Relaxed surfaces of Cu3Ir4O12 (Im-3)

Miller indices refer to the conventional cell with roughly a = 7.5 Å. A slab's termination, or an adsorbate's site, needn't be the most stable one. Unless it was free, the lattice is the bulk crystal's, which may come from another functional.

A (310) slab with S added as an adsorbate (Cu12Ir16O48S, net moment 1.9 μB), relaxed in RPBE with the first 38 atoms held:
77
Lattice="7.4987 0 0 -3.7494 11.8565 0 0 0 23.7021" pbc="T T F"
O 1.614 0.106 6.034
O 5.885 0.106 6.034
O 3.749 1.917 6.344
Ir 1.979 1.752 6.978
Ir 5.52 1.752 6.978
Cu 3.749 7.776 7.01
O 0 10.665 7.147
Cu 0 8.784 7.215
O 0 1.998 7.259
O 2.488 6.221 7.32
O 5.011 6.221 7.32
O -2.077 8.839 7.534
O 2.077 8.839 7.534
Cu 3.749 4.757 7.699
Ir -1.865 11.088 7.734
Ir 1.865 11.088 7.734
O 2.299 3.453 8.13
O 5.2 3.453 8.13
O 0 7.203 8.202
O 3.749 11.285 8.177
Cu 0 1.186 8.941
Cu 3.749 1.186 8.941
Ir -1.875 7.114 8.941
Ir 1.875 7.114 8.941
O 3.749 6.837 9.601
O -1.403 10.753 9.704
O 1.403 10.753 9.704
O 0 2.939 9.765
O -1.336 5.485 9.982
O 1.336 5.485 9.982
Ir 1.875 3.557 10.127
Ir 5.624 3.557 10.127
Cu 0 9.485 10.127
O 2.413 1.629 10.272
O 5.085 1.629 10.272
O 3.749 4.175 10.489
O -1.403 8.218 10.55
O 1.403 8.218 10.55
O -0.01 0.26 10.65
Ir 5.586 0.009 11.304
Cu 0.008 5.927 11.327
Cu 3.771 5.928 11.337
Ir -1.859 11.851 11.322
O -0.003 11.686 12.045
O 1.451 3.597 12.097
O 6.202 3.783 12.051
O 3.817 7.724 12.091
Cu -0.019 2.409 12.424
O 2.383 10.278 12.36
Ir -1.799 8.345 12.516
Ir 1.947 8.306 12.518
O -2.35 10.257 12.465
O 1.42 6.356 12.577
O -1.31 6.402 12.659
O 5.929 1.328 12.771
O 1.117 0.942 12.973
O 3.764 4.951 13.021
O 0.078 8.943 12.966
Ir 1.864 4.75 13.736
Ir 5.659 4.794 13.771
Cu 0.045 10.722 13.839
Cu 3.661 10.686 13.76
O 0.009 4.46 14.343
O 2.543 8.415 14.319
O -1.982 8.625 14.643
Ir 5.782 1.309 14.746
O 2.415 3.143 14.733
O 5.245 3.131 14.687
O 3.687 0.636 14.759
Ir 1.872 1.367 14.773
Cu 3.627 7.007 14.947
O 2.275 11.321 14.9
O 2.24 5.798 15.221
O 5.138 5.921 15.155
O -2.421 11.065 15.272
O 0.062 1.661 15.395
S -1.374 9.86 15.399

A (310) slab with S added as an adsorbate (Cu12Ir16O48S, net moment 3 μB), relaxed in RPBE with the first 38 atoms held:
77
Lattice="7.4987 0 0 -3.7494 11.8565 0 0 0 23.7021" pbc="T T F"
O 1.614 0.106 6.034
O 5.885 0.106 6.034
O 3.749 1.917 6.344
Ir 1.979 1.752 6.978
Ir 5.52 1.752 6.978
Cu 3.749 7.776 7.01
O 0 10.665 7.147
Cu 0 8.784 7.215
O 0 1.998 7.259
O 2.488 6.221 7.32
O 5.011 6.221 7.32
O -2.077 8.839 7.534
O 2.077 8.839 7.534
Cu 3.749 4.757 7.699
Ir -1.865 11.088 7.734
Ir 1.865 11.088 7.734
O 2.299 3.453 8.13
O 5.2 3.453 8.13
O 0 7.203 8.202
O 3.749 11.285 8.177
Cu 0 1.186 8.941
Cu 3.749 1.186 8.941
Ir -1.875 7.114 8.941
Ir 1.875 7.114 8.941
O 3.749 6.837 9.601
O -1.403 10.753 9.704
O 1.403 10.753 9.704
O 0 2.939 9.765
O -1.336 5.485 9.982
O 1.336 5.485 9.982
Ir 1.875 3.557 10.127
Ir 5.624 3.557 10.127
Cu 0 9.485 10.127
O 2.413 1.629 10.272
O 5.085 1.629 10.272
O 3.749 4.175 10.489
O -1.403 8.218 10.55
O 1.403 8.218 10.55
O 0.017 0.259 10.644
Cu 0.023 5.924 11.333
Ir -1.847 11.835 11.321
Ir 1.856 11.852 11.294
Cu 3.734 5.923 11.365
O 1.274 3.787 12.043
O 0.023 11.696 12.02
O 5.953 3.506 12.119
O 3.774 7.733 12.134
Cu 0.017 2.42 12.407
O 2.427 10.292 12.368
Ir -1.826 8.284 12.509
Ir 1.916 8.355 12.514
O -2.338 10.261 12.508
O -1.352 6.328 12.597
O 1.37 6.394 12.686
O 1.549 1.291 12.771
O 6.323 1.019 12.883
O 0.036 8.941 13.011
O 3.743 5.084 13.15
Ir 5.663 4.705 13.682
Ir 1.84 4.711 13.796
Cu 0.013 10.718 13.783
Cu 3.708 10.704 13.876
O -0.035 4.528 14.362
O 2.369 8.754 14.351
O -2.082 8.317 14.588
O 3.733 0.571 14.707
Ir 1.776 1.263 14.707
Ir 5.667 1.297 14.725
O 2.359 3.07 14.656
O 5.114 3.105 14.667
O -2.435 11.347 15.048
O 2.367 11.388 15.108
O -0.004 1.86 15.227
Cu 2.659 7.196 15.177
O 5.393 5.873 15.444
O 2.11 5.546 15.499
S 4.868 7.3 15.61

A (310) slab with S added as an adsorbate (Cu12Ir16O48S, net moment 0.4 μB), relaxed in RPBE with the first 38 atoms held:
77
Lattice="7.4987 0 0 -3.7494 11.8565 0 0 0 23.7021" pbc="T T F"
O 1.614 0.106 6.034
O 5.885 0.106 6.034
O 3.749 1.917 6.344
Ir 1.979 1.752 6.978
Ir 5.52 1.752 6.978
Cu 3.749 7.776 7.01
O 0 10.665 7.147
Cu 0 8.784 7.215
O 0 1.998 7.259
O 2.488 6.221 7.32
O 5.011 6.221 7.32
O -2.077 8.839 7.534
O 2.077 8.839 7.534
Cu 3.749 4.757 7.699
Ir -1.865 11.088 7.734
Ir 1.865 11.088 7.734
O 2.299 3.453 8.13
O 5.2 3.453 8.13
O 0 7.203 8.202
O 3.749 11.285 8.177
Cu 0 1.186 8.941
Cu 3.749 1.186 8.941
Ir -1.875 7.114 8.941
Ir 1.875 7.114 8.941
O 3.749 6.837 9.601
O -1.403 10.753 9.704
O 1.403 10.753 9.704
O 0 2.939 9.765
O -1.336 5.485 9.982
O 1.336 5.485 9.982
Ir 1.875 3.557 10.127
Ir 5.624 3.557 10.127
Cu 0 9.485 10.127
O 2.413 1.629 10.272
O 5.085 1.629 10.272
O 3.749 4.175 10.489
O -1.403 8.218 10.55
O 1.403 8.218 10.55
O 0.03 0.293 10.657
Cu 3.76 5.931 11.332
Cu -0.047 5.952 11.323
Ir -1.825 11.825 11.329
Ir 1.875 11.825 11.285
O -1.128 3.797 12.042
O 3.748 7.781 12.029
O 0.032 11.687 12.011
O 1.573 3.581 12.162
O 2.408 10.281 12.336
O -2.326 10.285 12.407
Cu 0.117 2.39 12.473
Ir -1.908 8.337 12.515
Ir 1.891 8.395 12.492
O 1.319 6.429 12.56
O -1.406 6.388 12.709
O 6.17 1.14 12.799
O 1.542 1.115 12.959
O 0.004 8.919 13.033
O 3.747 5.065 13.071
Ir 5.642 4.606 13.713
Ir 1.802 4.901 13.676
Cu 0.019 10.639 13.77
O -0.002 4.655 14.417
O -2.447 8.509 14.408
O 2.421 8.592 14.359
O 5.227 2.926 14.59
O 3.672 0.415 14.693
Ir 5.698 1.054 14.667
Ir 1.697 0.626 14.818
Cu 3.734 7.254 14.903
Cu 3.711 9.989 14.906
O 0.062 1.512 15.177
O 2.667 3.639 15.226
O 2.257 11.198 15.327
O 2.33 5.973 15.462
O 4.682 5.315 15.621
O -2.401 11.031 15.812
S 3.267 4.763 16.107

A (310) slab with S added as an adsorbate (Cu12Ir16O48S, net moment 1.9 μB), relaxed in RPBE with the first 38 atoms held:
77
Lattice="7.4987 0 0 -3.7494 11.8565 0 0 0 23.7021" pbc="T T F"
O 1.614 0.106 6.034
O 5.885 0.106 6.034
O 3.749 1.917 6.344
Ir 1.979 1.752 6.978
Ir 5.52 1.752 6.978
Cu 3.749 7.776 7.01
O 0 10.665 7.147
Cu 0 8.784 7.215
O 0 1.998 7.259
O 2.488 6.221 7.32
O 5.011 6.221 7.32
O -2.077 8.839 7.534
O 2.077 8.839 7.534
Cu 3.749 4.757 7.699
Ir -1.865 11.088 7.734
Ir 1.865 11.088 7.734
O 2.299 3.453 8.13
O 5.2 3.453 8.13
O 0 7.203 8.202
O 3.749 11.285 8.177
Cu 0 1.186 8.941
Cu 3.749 1.186 8.941
Ir -1.875 7.114 8.941
Ir 1.875 7.114 8.941
O 3.749 6.837 9.601
O -1.403 10.753 9.704
O 1.403 10.753 9.704
O 0 2.939 9.765
O -1.336 5.485 9.982
O 1.336 5.485 9.982
Ir 1.875 3.557 10.127
Ir 5.624 3.557 10.127
Cu 0 9.485 10.127
O 2.413 1.629 10.272
O 5.085 1.629 10.272
O 3.749 4.175 10.489
O -1.403 8.218 10.55
O 1.403 8.218 10.55
O 0.027 0.235 10.624
Ir 5.646 0.003 11.317
Cu 3.782 5.943 11.326
Cu -0.013 5.956 11.331
Ir -1.836 11.824 11.336
O 3.769 7.775 12.026
O 0.015 11.714 12.049
O 1.404 3.681 12.086
O 6.122 3.672 12.081
O 2.409 10.276 12.335
Cu -0.027 2.384 12.397
O -2.348 10.297 12.41
Ir -1.889 8.373 12.521
Ir 1.906 8.376 12.494
O -1.384 6.39 12.644
O 1.39 6.448 12.573
O 6.061 1.149 12.727
O 1.32 1.127 12.968
O 3.796 4.983 13.01
O 0.008 8.939 13.047
Ir 1.906 4.881 13.714
Ir 5.684 4.774 13.788
Cu 0.113 10.685 13.752
O 0.068 4.501 14.339
O 2.437 8.499 14.353
O -2.507 8.58 14.381
Ir 1.348 1.873 14.743
O 2.501 3.309 14.746
Cu 3.738 10.066 14.719
O 5.453 3.05 14.836
Cu 3.778 7.148 14.815
O 4.086 0.472 14.881
O 5.139 5.864 15.201
O 2.367 5.968 15.155
Ir 6.033 1.405 15.393
O 2.787 11.522 15.481
S 2.866 0.583 15.931
O -1.517 11.085 15.952
O 0.156 1.97 16.223
